Relaxed structures from a DFT study of an N vacancy near the interface of pseudomorphic Al0.25Ga0.75N on GaN(0001)

They can include metastable forms and reference structures, such as a clean host or a free molecule. Learned potentials proposed many of the starting structures, and made any amorphous part.

A periodic cell (Al20Ga140N159, charge +2, net moment 1 μB), relaxed in HSE06:
319
Lattice="12.7344 0 0 0 11.0283 0 0 0 25.7721" pbc="T T T"
N 3.183 1.839 0.672
N 6.366 1.84 0.713
N 9.549 1.838 0.669
N 12.733 1.841 0.717
N 1.589 4.594 0.719
N 4.776 4.594 0.717
N 7.956 4.594 0.713
N 11.144 4.594 0.716
N -0.001 7.352 0.672
N 3.182 7.354 0.717
N 6.366 7.352 0.669
N 9.549 7.355 0.713
N 1.592 10.108 0.714
N 4.773 10.108 0.713
N 7.96 10.108 0.713
N 11.139 10.108 0.713
Ga 1.595 0.921 1.327
Ga 4.771 0.921 1.327
Ga 7.962 0.921 1.328
Ga 11.135 0.921 1.327
Ga 3.183 3.671 1.331
Ga 6.367 3.675 1.34
Ga 9.548 3.67 1.327
Ga 12.732 3.676 1.344
Ga 1.586 6.436 1.331
Ga 4.78 6.437 1.327
Ga 7.953 6.436 1.328
Ga 11.144 6.437 1.327
Ga 3.183 9.192 1.341
Ga 6.367 9.185 1.328
Ga 9.549 9.19 1.341
Ga 12.732 9.186 1.327
N 1.592 0.918 3.292
N 4.774 0.919 3.292
N 7.959 0.92 3.292
N 11.137 0.919 3.292
N 3.182 3.674 3.302
N 6.367 3.675 3.3
N 9.547 3.673 3.291
N 12.733 3.676 3.31
N 1.588 6.434 3.302
N 4.778 6.435 3.292
N 7.955 6.434 3.292
N 11.141 6.435 3.292
N 3.183 9.192 3.3
N 6.366 9.188 3.292
N 9.548 9.19 3.3
N 12.732 9.19 3.292
Ga 3.184 1.831 3.913
Ga 6.367 1.836 3.917
Ga 9.547 1.837 3.92
Ga 12.731 1.83 3.91
Ga 1.591 4.595 3.914
Ga 4.78 4.598 3.91
Ga 7.958 4.596 3.916
Ga 11.133 4.598 3.91
Ga 3.188 7.355 3.91
Ga 6.369 7.354 3.92
Ga 9.546 7.353 3.916
Ga 12.727 7.356 3.913
Ga 1.589 10.108 3.916
Ga 4.778 10.109 3.917
Ga 7.957 10.11 3.917
Ga 11.139 10.109 3.916
N 3.184 1.829 5.883
N 6.367 1.838 5.884
N 9.548 1.838 5.885
N 12.731 1.829 5.881
N 1.59 4.595 5.912
N 4.781 4.598 5.881
N 7.957 4.597 5.883
N 11.132 4.598 5.881
N 3.188 7.357 5.882
N 6.367 7.353 5.884
N 9.548 7.352 5.882
N 12.726 7.357 5.883
N 1.59 10.108 5.884
N 4.776 10.109 5.883
N 7.957 10.11 5.882
N 11.139 10.108 5.883
Ga 1.59 0.914 6.503
Ga 4.782 0.914 6.506
Ga 7.957 0.916 6.508
Ga 11.133 0.914 6.505
Ga 3.207 3.662 6.464
Ga 6.373 3.673 6.505
Ga 9.541 3.674 6.505
Ga 12.707 3.662 6.462
Ga 4.78 6.436 6.504
Ga 7.958 6.434 6.507
Ga 11.133 6.437 6.503
Ga 1.59 6.461 6.464
Ga 3.186 9.197 6.505
Ga 6.369 9.19 6.507
Ga 9.546 9.19 6.507
Ga 12.729 9.197 6.506
N 1.59 0.918 8.473
N 4.774 0.92 8.474
N 7.957 0.919 8.473
N 11.14 0.919 8.473
N 3.195 3.668 8.474
N 6.364 3.676 8.476
N 9.549 3.676 8.473
N 12.718 3.667 8.476
N 1.59 6.448 8.474
N 4.774 6.433 8.473
N 7.957 6.433 8.472
N 11.14 6.433 8.472
N 3.181 9.19 8.477
N 6.366 9.19 8.472
N 9.548 9.19 8.474
N 12.733 9.19 8.474
Ga 1.589 4.594 8.79
Ga 3.183 1.82 9.091
Ga 6.369 1.835 9.101
Ga 9.545 1.836 9.099
Ga 12.731 1.818 9.092
Ga 4.788 4.604 9.093
Ga 7.958 4.599 9.097
Ga 11.123 4.605 9.092
Ga 3.198 7.358 9.093
Ga 6.372 7.356 9.1
Ga 9.543 7.355 9.102
Ga 12.717 7.36 9.091
Ga 1.589 10.106 9.101
Ga 4.781 10.108 9.097
Ga 7.956 10.11 9.103
Ga 11.136 10.108 9.097
N 0.006 1.832 11.059
N 3.174 1.837 11.055
N 6.364 1.838 11.065
N 9.55 1.841 11.06
N 4.766 4.605 11.06
N 7.96 4.604 11.06
N 11.142 4.605 11.058
N 3.186 7.342 11.06
N 9.552 7.348 11.065
N 12.729 7.345 11.054
N 6.363 7.351 11.059
N 1.588 10.111 11.066
N 4.779 10.107 11.06
N 7.955 10.11 11.064
N 11.141 10.107 11.06
Ga 1.592 0.911 11.723
Ga 4.796 0.9 11.713
Ga 7.959 0.915 11.71
Ga 11.115 0.9 11.713
Ga 6.393 3.67 11.701
Ga 9.522 3.668 11.712
Ga 4.789 6.442 11.723
Ga 7.956 6.441 11.711
Ga 11.13 6.442 11.723
Ga 3.192 9.216 11.702
Ga 6.373 9.186 11.71
Ga 9.542 9.188 11.698
Ga 12.723 9.213 11.715
Ga 3.348 3.579 11.778
Ga 12.569 3.582 11.762
Ga 1.589 6.623 11.778
N 0.002 3.677 13.644
N 6.364 3.678 13.64
N 3.182 9.187 13.641
N 9.55 9.192 13.641
N 1.621 0.934 13.669
N 4.742 0.938 13.663
N 7.988 0.939 13.664
N 11.114 0.938 13.663
N 3.183 3.641 13.672
N 9.553 3.643 13.663
N 1.561 6.451 13.672
N 4.806 6.451 13.67
N 7.928 6.451 13.665
N 11.171 6.451 13.669
N -0.001 9.153 13.664
N 6.366 9.157 13.665
Ga 0 1.818 14.312
Al 3.182 1.817 14.297
Ga 6.37 1.839 14.298
Al 9.548 1.838 14.281
Ga 1.59 4.594 14.301
Ga 4.797 4.607 14.315
Ga 7.957 4.598 14.298
Ga 11.125 4.607 14.312
Ga 3.205 7.364 14.315
Al 6.373 7.358 14.283
Ga 9.542 7.36 14.298
Al 12.714 7.36 14.297
Ga 1.592 10.101 14.302
Ga 4.778 10.107 14.299
Ga 7.96 10.111 14.295
Ga 11.134 10.107 14.299
N 3.182 1.839 16.172
N 9.551 1.839 16.167
N 0 1.874 16.246
N 6.366 1.874 16.242
N 1.561 4.578 16.234
N 4.804 4.578 16.248
N 7.928 4.577 16.242
N 11.173 4.578 16.245
N 0 7.352 16.172
N 3.183 7.387 16.248
N 6.366 7.352 16.169
N 9.55 7.387 16.243
N 1.621 10.092 16.244
N 4.743 10.092 16.243
N 7.989 10.092 16.242
N 11.113 10.092 16.243
Ga 1.599 0.922 16.866
Ga 4.771 0.922 16.863
Ga 7.966 0.923 16.858
Ga 11.13 0.923 16.862
Ga 3.184 3.667 16.865
Al 6.369 3.674 16.857
Ga 9.547 3.665 16.862
Al 12.733 3.676 16.858
Ga 1.583 6.439 16.866
Ga 4.787 6.44 16.867
Ga 7.951 6.438 16.86
Ga 11.146 6.44 16.865
Al 3.183 9.193 16.859
Ga 6.368 9.182 16.86
Al 9.549 9.191 16.854
Ga 12.732 9.184 16.864
N 0 3.677 18.739
N 6.366 3.676 18.74
N 3.182 9.19 18.741
N 9.55 9.191 18.738
N 1.623 0.938 18.809
N 4.742 0.938 18.808
N 7.991 0.939 18.806
N 11.11 0.938 18.808
N 3.182 3.639 18.808
N 9.55 3.639 18.807
N 1.559 6.451 18.808
N 4.807 6.452 18.81
N 7.926 6.452 18.807
N 11.174 6.452 18.809
N -0.001 9.153 18.809
N 6.366 9.153 18.807
Al 3.183 1.838 19.42
Ga 6.367 1.846 19.421
Al 9.55 1.838 19.418
Ga 12.733 1.846 19.422
Ga 1.584 4.591 19.424
Ga 4.782 4.591 19.422
Ga 7.951 4.592 19.421
Ga 11.148 4.591 19.422
Al -0.001 7.352 19.42
Ga 3.183 7.361 19.423
Al 6.367 7.353 19.419
Ga 9.549 7.361 19.421
Ga 1.598 10.105 19.423
Ga 4.768 10.105 19.421
Ga 7.965 10.106 19.419
Ga 11.134 10.105 19.421
N 3.183 1.839 21.303
N 9.55 1.838 21.302
N 0 7.352 21.303
N 6.366 7.352 21.303
N -0.001 1.876 21.372
N 6.366 1.875 21.371
N 1.559 4.577 21.374
N 4.806 4.577 21.372
N 7.926 4.577 21.372
N 11.174 4.577 21.372
N 3.182 7.389 21.373
N 9.55 7.389 21.372
N 1.623 10.091 21.373
N 4.742 10.091 21.372
N 7.99 10.091 21.37
N 11.11 10.091 21.372
Ga 1.599 0.924 21.979
Ga 4.767 0.924 21.978
Ga 7.966 0.923 21.977
Ga 11.134 0.924 21.978
Al -0.001 3.676 21.98
Ga 3.183 3.667 21.98
Al 6.366 3.676 21.979
Ga 9.55 3.667 21.978
Ga 1.583 6.438 21.98
Ga 4.782 6.438 21.979
Ga 7.95 6.438 21.977
Ga 11.149 6.438 21.979
Al 3.183 9.19 21.979
Ga 6.367 9.182 21.977
Al 9.549 9.191 21.978
Ga 12.733 9.181 21.979
N 1.625 0.939 23.934
N 4.74 0.939 23.933
N 7.992 0.939 23.931
N 11.108 0.939 23.932
N 3.182 3.637 23.934
N 9.55 3.637 23.932
N -0.001 3.676 23.872
N 6.366 3.676 23.87
N 1.557 6.452 23.935
N 4.808 6.453 23.933
N 7.924 6.453 23.931
N 11.176 6.453 23.933
N 3.182 9.19 23.871
N 6.366 9.151 23.931
N 9.549 9.19 23.869
N 12.733 9.15 23.933
Al 3.183 1.838 24.542
Ga 6.367 1.843 24.53
Al 9.549 1.838 24.54
Ga 12.733 1.843 24.532
Ga 1.586 4.593 24.533
Ga 4.779 4.593 24.532
Ga 7.954 4.593 24.53
Ga 11.145 4.593 24.532
Al -0.001 7.352 24.542
Ga 3.183 7.357 24.532
Al 6.366 7.353 24.54
Ga 9.549 7.358 24.53
Ga 1.595 10.107 24.53
Ga 4.77 10.107 24.53
Ga 7.962 10.107 24.53
Ga 11.136 10.107 24.53

A periodic cell (Al20Ga140N159, charge +1), relaxed in HSE06:
319
Lattice="12.7344 0 0 0 11.0283 0 0 0 25.7721" pbc="T T T"
N -0.001 1.84 0.714
N 3.182 1.838 0.67
N 6.366 1.84 0.713
N 9.55 1.838 0.669
N 1.589 4.594 0.715
N 4.776 4.594 0.714
N 7.956 4.594 0.713
N 11.143 4.594 0.714
N -0.001 7.352 0.67
N 3.182 7.354 0.714
N 6.366 7.352 0.669
N 9.55 7.354 0.713
N 1.593 10.108 0.714
N 4.772 10.108 0.713
N 7.96 10.108 0.712
N 11.14 10.108 0.713
Ga 1.595 0.922 1.333
Ga 4.77 0.922 1.332
Ga 7.962 0.922 1.332
Ga 11.136 0.921 1.332
Ga 3.183 3.67 1.333
Ga 6.366 3.676 1.345
Ga 9.549 3.67 1.332
Ga 12.733 3.676 1.346
Ga 1.586 6.436 1.333
Ga 4.779 6.436 1.333
Ga 7.953 6.436 1.332
Ga 11.146 6.436 1.332
Ga 3.183 9.19 1.346
Ga 6.366 9.185 1.332
Ga 9.549 9.19 1.345
Ga 12.733 9.185 1.332
N 1.592 0.92 3.296
N 4.772 0.92 3.294
N 7.959 0.92 3.293
N 11.139 0.92 3.294
N 3.182 3.674 3.297
N 6.366 3.676 3.302
N 9.549 3.674 3.294
N 12.733 3.676 3.305
N 1.589 6.434 3.297
N 4.776 6.434 3.295
N 7.956 6.434 3.293
N 11.143 6.434 3.295
N 3.182 9.19 3.303
N 6.366 9.188 3.293
N 9.549 9.19 3.301
N 12.733 9.188 3.295
Ga 3.183 1.837 3.927
Ga 6.366 1.837 3.925
Ga 9.549 1.838 3.928
Ga 12.732 1.835 3.923
Ga 1.591 4.595 3.922
Ga 4.775 4.596 3.924
Ga 7.958 4.596 3.924
Ga 11.138 4.596 3.923
Ga 3.183 7.352 3.924
Ga 6.367 7.353 3.927
Ga 9.548 7.352 3.924
Ga 12.732 7.353 3.927
Ga 1.59 10.109 3.924
Ga 4.776 10.109 3.924
Ga 7.957 10.11 3.924
Ga 11.141 10.109 3.924
N 3.182 1.838 5.892
N 6.366 1.838 5.887
N 9.549 1.838 5.888
N 12.733 1.837 5.889
N 1.591 4.595 5.894
N 4.774 4.595 5.89
N 7.958 4.596 5.887
N 11.14 4.595 5.889
N 3.182 7.351 5.89
N 6.366 7.353 5.887
N 9.549 7.352 5.885
N 12.733 7.352 5.891
N 1.59 10.108 5.887
N 4.774 10.109 5.887
N 7.957 10.11 5.885
N 11.142 10.109 5.886
Ga 1.59 0.916 6.514
Ga 4.777 0.917 6.516
Ga 7.957 0.918 6.516
Ga 11.139 0.917 6.516
Ga 3.186 3.674 6.504
Ga 6.368 3.675 6.516
Ga 9.546 3.675 6.516
Ga 12.728 3.673 6.503
Ga 1.591 6.437 6.504
Ga 4.777 6.435 6.514
Ga 7.958 6.434 6.516
Ga 11.137 6.435 6.514
Ga 3.183 9.192 6.515
Ga 6.367 9.191 6.516
Ga 9.548 9.191 6.516
Ga 12.732 9.192 6.515
N 1.59 0.916 8.476
N 4.772 0.92 8.478
N 7.957 0.92 8.476
N 11.143 0.92 8.478
N -0.001 3.676 8.492
N 3.18 3.677 8.492
N 6.364 3.676 8.48
N 9.55 3.676 8.478
N 1.59 6.43 8.491
N 4.775 6.433 8.476
N 7.957 6.433 8.476
N 11.139 6.433 8.476
N -0.001 9.187 8.477
N 3.181 9.187 8.48
N 6.365 9.192 8.476
N 9.549 9.191 8.478
Ga 1.589 4.594 9.031
Ga 0 1.826 9.107
Ga 3.181 1.828 9.104
Ga 6.367 1.836 9.11
Ga 9.548 1.837 9.107
Ga 4.781 4.602 9.107
Ga 7.958 4.598 9.108
Ga 11.131 4.602 9.106
Ga 3.192 7.353 9.107
Ga 6.369 7.355 9.106
Ga 9.546 7.354 9.109
Ga 12.723 7.354 9.104
Ga 1.589 10.106 9.108
Ga 4.776 10.109 9.108
Ga 7.956 10.111 9.11
Ga 11.141 10.109 9.108
N 0.013 1.85 11.066
N 6.363 1.837 11.068
N 9.553 1.839 11.063
N 3.169 1.853 11.061
N 4.753 4.6 11.067
N 7.96 4.598 11.068
N 11.158 4.601 11.066
N 0.006 7.332 11.061
N 3.175 7.33 11.067
N 6.363 7.353 11.062
N 9.552 7.35 11.068
N 1.588 10.109 11.068
N 4.769 10.111 11.068
N 7.955 10.112 11.068
N 11.151 10.11 11.068
Ga 1.593 0.914 11.714
Ga 4.776 0.92 11.711
Ga 7.96 0.919 11.709
Ga 11.137 0.92 11.711
Ga 3.195 3.667 11.718
Ga 6.369 3.672 11.699
Ga 9.548 3.67 11.71
Ga 12.724 3.671 11.703
Ga 1.589 6.445 11.718
Ga 4.782 6.438 11.714
Ga 7.956 6.438 11.71
Ga 11.137 6.438 11.714
Ga 0.002 9.189 11.712
Ga 3.18 9.191 11.7
Ga 6.367 9.191 11.709
Ga 9.549 9.193 11.697
N 0.01 3.682 13.631
N 6.364 3.677 13.641
N 3.181 9.186 13.642
N 9.55 9.192 13.642
N 1.621 0.933 13.666
N 4.742 0.938 13.665
N 7.988 0.939 13.666
N 11.115 0.939 13.665
N 3.174 3.647 13.657
N 9.553 3.643 13.665
N 1.561 6.439 13.657
N 4.806 6.451 13.667
N 7.928 6.452 13.666
N 11.171 6.451 13.666
N 0 9.151 13.665
N 6.365 9.157 13.666
Ga 0.001 1.834 14.29
Al 3.181 1.832 14.275
Ga 6.367 1.84 14.29
Al 9.55 1.838 14.275
Ga 1.589 4.594 14.304
Ga 4.782 4.599 14.291
Ga 7.957 4.596 14.289
Ga 11.139 4.599 14.289
Ga 3.19 7.355 14.292
Al 6.369 7.355 14.276
Ga 9.547 7.357 14.29
Al 12.727 7.352 14.276
Ga 1.593 10.104 14.293
Ga 4.774 10.108 14.289
Ga 7.96 10.11 14.289
Ga 11.139 10.107 14.289
N 3.182 1.841 16.163
N 9.551 1.838 16.165
N 0 1.876 16.237
N 6.366 1.873 16.24
N 1.561 4.577 16.244
N 4.803 4.577 16.239
N 7.928 4.577 16.239
N 11.175 4.577 16.237
N 0.002 7.351 16.163
N 3.181 7.386 16.239
N 6.366 7.352 16.166
N 9.551 7.387 16.241
N 1.621 10.092 16.241
N 4.743 10.092 16.24
N 7.989 10.092 16.241
N 11.113 10.092 16.24
Al 6.367 3.675 16.846
Ga 9.55 3.667 16.85
Al 12.732 3.676 16.85
Al 3.183 9.191 16.847
Al 9.55 9.191 16.846
Ga 1.599 0.924 16.851
Ga 4.768 0.923 16.85
Ga 7.966 0.923 16.85
Ga 11.134 0.923 16.85
Ga 3.184 3.667 16.856
Ga 1.583 6.439 16.856
Ga 4.783 6.438 16.852
Ga 7.951 6.438 16.851
Ga 11.149 6.438 16.851
Ga -0.001 9.182 16.851
Ga 6.367 9.182 16.851
N -0.001 3.676 18.736
N 6.366 3.677 18.734
N 3.183 9.19 18.735
N 9.55 9.191 18.734
N 1.623 0.938 18.803
N 4.741 0.938 18.802
N 7.991 0.938 18.803
N 11.11 0.938 18.802
N 3.183 3.639 18.805
N 9.55 3.639 18.802
N 1.559 6.452 18.805
N 4.806 6.452 18.803
N 7.926 6.452 18.803
N 11.175 6.452 18.802
N -0.001 9.152 18.803
N 6.366 9.153 18.803
Ga -0.001 1.846 19.413
Al 3.183 1.838 19.412
Ga 6.366 1.846 19.412
Al 9.55 1.838 19.41
Ga 1.584 4.591 19.415
Ga 4.782 4.591 19.413
Ga 7.951 4.591 19.412
Ga 11.148 4.591 19.413
Al -0.001 7.352 19.412
Ga 3.183 7.36 19.414
Al 6.367 7.353 19.41
Ga 9.55 7.361 19.412
Ga 1.598 10.105 19.412
Ga 4.768 10.105 19.412
Ga 7.965 10.106 19.412
Ga 11.135 10.105 19.412
N 3.183 1.838 21.299
N 9.55 1.838 21.297
N -0.001 7.352 21.299
N 6.366 7.352 21.298
N -0.001 1.875 21.368
N 6.366 1.875 21.367
N 1.559 4.576 21.369
N 4.807 4.577 21.368
N 7.926 4.576 21.367
N 11.174 4.577 21.368
N 3.183 7.389 21.368
N 9.55 7.389 21.367
N 1.623 10.091 21.367
N 4.742 10.091 21.367
N 7.99 10.091 21.367
N 11.11 10.091 21.367
Ga 1.599 0.923 21.974
Ga 4.767 0.923 21.973
Ga 7.966 0.923 21.972
Ga 11.134 0.923 21.973
Al -0.001 3.676 21.975
Ga 3.183 3.667 21.974
Al 6.366 3.676 21.974
Ga 9.55 3.667 21.973
Ga 1.583 6.438 21.974
Ga 4.782 6.438 21.973
Ga 7.95 6.438 21.972
Ga 11.149 6.438 21.973
Ga -0.001 9.182 21.973
Al 3.183 9.19 21.974
Ga 6.366 9.181 21.972
Al 9.55 9.19 21.973
N 1.625 0.939 23.93
N 4.74 0.939 23.929
N 7.992 0.939 23.928
N 11.107 0.939 23.929
N 3.182 3.636 23.93
N 9.55 3.637 23.929
N -0.001 3.676 23.868
N 6.366 3.676 23.867
N 1.556 6.453 23.93
N 4.808 6.453 23.93
N 7.924 6.453 23.929
N 11.176 6.453 23.93
N -0.001 9.151 23.93
N 3.182 9.19 23.867
N 6.366 9.151 23.929
N 9.55 9.19 23.866
Ga -0.001 1.843 24.531
Al 3.183 1.838 24.54
Ga 6.366 1.843 24.53
Al 9.55 1.838 24.539
Ga 1.586 4.592 24.531
Ga 4.779 4.593 24.53
Ga 7.954 4.593 24.53
Ga 11.146 4.593 24.53
Al -0.001 7.352 24.54
Ga 3.183 7.357 24.531
Al 6.366 7.352 24.539
Ga 9.55 7.357 24.53
Ga 1.595 10.107 24.53
Ga 4.77 10.107 24.53
Ga 7.962 10.107 24.529
Ga 11.137 10.107 24.53

A periodic cell (Al20Ga140N159, net moment 1 μB), relaxed in HSE06:
319
Lattice="12.7344 0 0 0 11.0283 0 0 0 25.7721" pbc="T T T"
N 3.178 1.835 0.667
N 6.36 1.838 0.712
N 9.544 1.834 0.665
N 12.729 1.836 0.711
N 1.584 4.591 0.711
N 4.771 4.592 0.712
N 7.949 4.591 0.711
N 11.138 4.591 0.711
N 6.36 7.35 0.669
N 12.729 7.349 0.666
N 3.178 7.351 0.713
N 9.544 7.352 0.71
N 1.589 10.104 0.712
N 4.767 10.105 0.713
N 7.955 10.105 0.712
N 11.135 10.103 0.71
Ga 1.592 0.917 1.334
Ga 4.764 0.919 1.337
Ga 7.956 0.919 1.335
Ga 11.13 0.917 1.332
Ga 3.177 3.667 1.335
Ga 6.359 3.673 1.349
Ga 9.542 3.667 1.331
Ga 12.727 3.672 1.346
Ga 1.581 6.433 1.335
Ga 4.773 6.433 1.338
Ga 7.947 6.433 1.335
Ga 11.142 6.435 1.333
Ga 6.36 9.182 1.336
Ga 9.544 9.187 1.348
Ga 12.729 9.181 1.335
Ga 3.178 9.186 1.351
N 1.588 0.912 3.291
N 4.762 0.916 3.296
N 7.949 0.915 3.293
N 11.128 0.911 3.288
N 3.173 3.669 3.292
N 6.354 3.671 3.303
N 9.536 3.668 3.288
N 12.722 3.669 3.299
N 1.581 6.428 3.292
N 4.767 6.429 3.298
N 7.947 6.43 3.292
N 11.136 6.433 3.29
N 3.175 9.183 3.305
N 6.357 9.184 3.295
N 9.541 9.185 3.3
N 12.727 9.181 3.294
Ga 3.173 1.835 3.937
Ga 6.356 1.832 3.932
Ga 9.54 1.832 3.929
Ga 12.724 1.825 3.919
Ga 1.582 4.59 3.925
Ga 4.761 4.59 3.936
Ga 7.947 4.591 3.928
Ga 11.126 4.593 3.918
Ga 3.172 7.344 3.937
Ga 6.358 7.348 3.935
Ga 9.541 7.346 3.929
Ga 12.728 7.345 3.937
Ga 1.582 10.103 3.933
Ga 4.766 10.106 3.934
Ga 7.949 10.105 3.93
Ga 11.135 10.101 3.93
N 3.17 1.839 5.895
N 6.352 1.832 5.89
N 9.538 1.829 5.884
N 12.721 1.815 5.871
N 1.571 4.583 5.881
N 4.753 4.588 5.896
N 7.94 4.59 5.885
N 11.117 4.593 5.87
N 3.167 7.34 5.897
N 6.356 7.348 5.89
N 9.54 7.345 5.886
N 12.73 7.339 5.895
N 1.581 10.1 5.89
N 4.763 10.107 5.892
N 7.948 10.103 5.888
N 11.135 10.094 5.887
Ga 1.581 0.91 6.523
Ga 4.759 0.917 6.532
Ga 7.945 0.913 6.523
Ga 11.129 0.904 6.517
Ga 3.156 3.676 6.537
Ga 6.349 3.671 6.525
Ga 9.532 3.669 6.516
Ga 12.704 3.658 6.482
Ga 1.58 6.41 6.539
Ga 4.765 6.428 6.527
Ga 7.948 6.427 6.524
Ga 11.132 6.427 6.521
Ga 3.173 9.181 6.528
Ga 6.356 9.188 6.526
Ga 9.54 9.182 6.524
Ga 12.727 9.177 6.53
N 12.662 3.632 8.419
N 1.585 0.912 8.479
N 4.752 0.926 8.491
N 7.942 0.914 8.479
N 11.123 0.893 8.472
N 3.139 3.69 8.509
N 6.343 3.674 8.482
N 9.522 3.666 8.47
N 1.586 6.386 8.512
N 4.771 6.432 8.48
N 7.951 6.429 8.48
N 11.139 6.427 8.478
N -0.001 9.168 8.49
N 3.175 9.179 8.485
N 6.356 9.192 8.483
N 9.541 9.181 8.482
Ga 6.354 1.836 9.118
Ga 9.539 1.828 9.107
Ga 12.713 1.812 9.096
Ga 3.162 1.853 9.134
Ga 4.753 4.599 9.12
Ga 7.941 4.591 9.115
Ga 11.111 4.586 9.095
Ga 0.007 7.326 9.134
Ga 3.178 7.337 9.122
Ga 9.547 7.343 9.116
Ga 6.362 7.354 9.116
Ga 1.587 10.103 9.12
Ga 4.764 10.113 9.121
Ga 7.951 10.107 9.116
Ga 11.139 10.089 9.117
Ga 1.488 4.532 9.154
N 6.367 1.844 11.075
N 9.553 1.83 11.062
N 12.728 1.818 11.052
N 3.158 1.928 11.091
N 4.796 4.618 11.071
N 7.968 4.599 11.072
N 11.132 4.598 11.051
N 0.07 7.291 11.091
N 9.572 7.347 11.073
N 3.216 7.372 11.073
N 6.385 7.369 11.07
N 1.599 10.121 11.076
N 4.776 10.145 11.078
N 7.965 10.114 11.073
N 11.163 10.086 11.075
Ga 0.042 3.695 11.572
Ga 1.596 0.939 11.71
Ga 7.96 0.922 11.71
Ga 11.142 0.907 11.706
Ga 4.758 0.963 11.716
Ga 6.375 3.682 11.703
Ga 9.556 3.667 11.706
Ga 7.972 6.439 11.71
Ga 11.169 6.428 11.708
Ga 4.8 6.451 11.716
Ga 0.029 9.161 11.714
Ga 3.192 9.207 11.705
Ga 6.368 9.206 11.712
Ga 9.558 9.186 11.7
Ga 3.16 3.81 11.756
Ga 1.7 6.357 11.76
N 0.039 3.698 13.565
N 9.559 9.196 13.648
N 1.632 0.943 13.669
N 4.752 0.947 13.675
N 7.996 0.943 13.671
N 11.122 0.944 13.665
N 3.203 3.648 13.712
N 9.566 3.645 13.665
N 6.38 3.685 13.651
N 1.577 6.468 13.715
N 4.82 6.461 13.678
N 7.941 6.457 13.671
N 11.185 6.457 13.668
N 0.01 9.16 13.672
N 3.194 9.2 13.653
N 6.375 9.165 13.672
Al 3.192 1.842 14.28
Ga 6.375 1.848 14.291
Al 9.56 1.843 14.27
Ga 0.013 1.861 14.257
Ga 1.605 4.604 14.295
Ga 4.797 4.607 14.303
Ga 7.973 4.6 14.287
Ga 11.171 4.596 14.257
Al 0.007 7.361 14.28
Ga 3.204 7.368 14.304
Al 6.381 7.361 14.276
Ga 9.563 7.358 14.286
Ga 1.601 10.116 14.29
Ga 4.783 10.119 14.29
Ga 7.969 10.115 14.288
Ga 11.152 10.115 14.284
N 3.191 1.841 16.175
N 9.558 1.843 16.164
N 0.007 1.887 16.223
N 6.375 1.879 16.247
N 1.566 4.582 16.249
N 7.939 4.583 16.243
N 11.188 4.579 16.223
N 0.005 7.359 16.174
N 6.377 7.359 16.171
N 9.56 7.391 16.243
N 1.628 10.098 16.246
N 4.753 10.098 16.247
N 7.997 10.097 16.244
N 11.12 10.098 16.241
N 4.817 4.586 16.256
N 3.196 7.396 16.257
Ga 1.602 0.932 16.843
Ga 7.974 0.928 16.847
Ga 11.145 0.932 16.838
Al 0.007 3.681 16.843
Ga 3.192 3.673 16.848
Al 6.378 3.681 16.848
Ga 9.564 3.673 16.839
Ga 1.591 6.444 16.848
Ga 7.961 6.442 16.848
Ga 11.158 6.438 16.842
Ga 0.006 9.188 16.849
Al 3.191 9.199 16.849
Ga 6.375 9.188 16.849
Al 9.559 9.195 16.842
Ga 4.775 0.929 16.851
Ga 4.794 6.445 16.856
N 0.003 3.679 18.735
N 6.373 3.68 18.739
N 3.188 9.196 18.74
N 9.556 9.194 18.735
N 1.626 0.943 18.802
N 4.748 0.942 18.808
N 7.997 0.941 18.804
N 11.116 0.942 18.798
N 3.188 3.643 18.806
N 9.557 3.643 18.799
N 1.564 6.456 18.806
N 4.814 6.457 18.811
N 7.931 6.456 18.805
N 11.179 6.453 18.801
N 0.004 9.157 18.806
N 6.372 9.157 18.806
Ga 0.003 1.849 19.409
Al 3.187 1.842 19.407
Ga 6.372 1.849 19.41
Al 9.556 1.842 19.404
Ga 1.589 4.595 19.408
Ga 4.787 4.595 19.41
Ga 7.959 4.594 19.408
Ga 11.153 4.594 19.409
Al 0.003 7.355 19.406
Ga 3.187 7.364 19.41
Al 6.373 7.356 19.411
Ga 9.556 7.363 19.407
Ga 1.601 10.111 19.409
Ga 4.773 10.109 19.412
Ga 7.971 10.109 19.409
Ga 11.14 10.11 19.407
N 3.184 1.839 21.298
N 9.553 1.84 21.295
N 0.001 7.354 21.297
N 6.369 7.354 21.3
N 0.001 1.877 21.367
N 6.369 1.877 21.368
N 1.56 4.578 21.367
N 4.809 4.578 21.369
N 7.929 4.578 21.367
N 11.176 4.578 21.367
N 3.185 7.391 21.369
N 9.553 7.391 21.366
N 1.625 10.093 21.367
N 4.744 10.092 21.369
N 7.992 10.092 21.367
N 11.111 10.093 21.366
Ga 1.6 0.925 21.971
Ga 4.768 0.925 21.971
Ga 7.968 0.925 21.97
Ga 11.135 0.925 21.97
Al 0.001 3.677 21.972
Ga 3.184 3.669 21.971
Al 6.368 3.677 21.972
Ga 9.552 3.668 21.97
Ga 1.585 6.439 21.97
Ga 4.784 6.439 21.971
Ga 7.953 6.439 21.971
Ga 11.151 6.439 21.97
Ga 0 9.183 21.969
Al 3.184 9.192 21.973
Ga 6.368 9.183 21.972
Al 9.551 9.192 21.971
N 1.623 0.938 23.928
N 4.739 0.938 23.928
N 7.99 0.938 23.927
N 11.105 0.938 23.927
N 3.181 3.636 23.928
N 9.548 3.636 23.927
N 6.364 3.676 23.866
N 12.732 3.675 23.865
N 1.555 6.452 23.928
N 4.807 6.452 23.928
N 7.922 6.452 23.928
N 11.174 6.452 23.927
N 12.732 9.15 23.926
N 3.181 9.19 23.866
N 6.364 9.15 23.929
N 9.548 9.19 23.864
Al 3.181 1.837 24.539
Ga 6.364 1.842 24.53
Al 9.547 1.837 24.538
Ga 12.732 1.842 24.529
Ga 1.585 4.592 24.529
Ga 4.777 4.592 24.53
Ga 7.951 4.592 24.529
Ga 11.144 4.592 24.529
Ga 3.181 7.356 24.531
Al 6.364 7.351 24.54
Ga 9.548 7.356 24.529
Al 12.732 7.351 24.538
Ga 1.593 10.105 24.53
Ga 4.768 10.106 24.531
Ga 7.961 10.106 24.53
Ga 11.136 10.105 24.529
